Relaxed structures from a DFT study of gaseous Y(SiH3)Cl2; name: dichloro(silyl)yttrium

They can include metastable forms and fragments. An ion may have rearranged or come apart. Learned potentials proposed many of the starting structures.

The neutral form of Y(SiH3)Cl2 (2 Cl, 3 H, 1 Si and 1 Y atoms, singlet), relaxed in ωB97X-D3(BJ):
7
pbc="F F F"
Y 1.201 -0.362 -0.943
Si -1.043 0.287 0.702
H -0.619 0.722 2.07
H -1.893 1.4 0.183
H -1.976 -0.859 0.93
Cl 2.291 1.452 -2.139
Cl 2.039 -2.64 -0.804

The cation of Y(SiH3)Cl2 (2 Cl, 3 H, 1 Si and 1 Y atoms, charge +1, doublet), relaxed in ωB97X-D3(BJ):
7
pbc="F F F"
Y 1.09 -0.433 -1.755
Si -0.343 0.778 1.182
H 0.758 0.742 2.163
H -0.859 2.113 0.824
H -1.326 -0.32 1.243
Cl 1.64 -2.487 -0.74
Cl -0.96 -0.393 -2.917

The anion of Y(SiH3)Cl2 (2 Cl, 3 H, 1 Si and 1 Y atoms, charge -1, doublet), relaxed in ωB97X-D3(BJ):
7
pbc="F F F"
Y 0.727 -0.537 -1.47
Si -0.905 0.322 0.791
H -0.168 0.717 2.047
H -1.783 1.527 0.558
H -1.899 -0.682 1.322
Cl 2.149 1.351 -2.287
Cl 1.878 -2.698 -0.961

The neutral form of Y(SiH3)Cl (1 Cl, 3 H, 1 Si and 1 Y atoms, doublet), relaxed in ωB97X-D3(BJ):
6
pbc="F F F"
Y 1.156 0.587 -1.531
Si -0.749 0.114 0.501
H -0.204 -0.38 1.801
H -1.809 -0.87 0.116
H -1.505 1.363 0.849
Cl 3.112 -0.813 -1.737

The cation of Y(SiH3)Cl (1 Cl, 3 H, 1 Si and 1 Y atoms, charge +1, singlet), relaxed in ωB97X-D3(BJ):
6
pbc="F F F"
Y -1.028 0.06 1.758
Si 0.738 0.232 -0.352
H 1.972 0.964 0.04
H 1.085 -1.15 -0.77
H 0.057 0.948 -1.46
Cl -2.823 -1.054 0.784

The anion of Y(SiH3)Cl (1 Cl, 3 H, 1 Si and 1 Y atoms, charge -1, singlet), relaxed in ωB97X-D3(BJ):
6
pbc="F F F"
Y 1.162 0.25 -1.579
Si -0.799 0.066 0.56
H -0.391 -0.474 1.911
H -2.019 -0.78 0.264
H -1.442 1.38 0.952
Cl 3.489 -0.443 -2.109
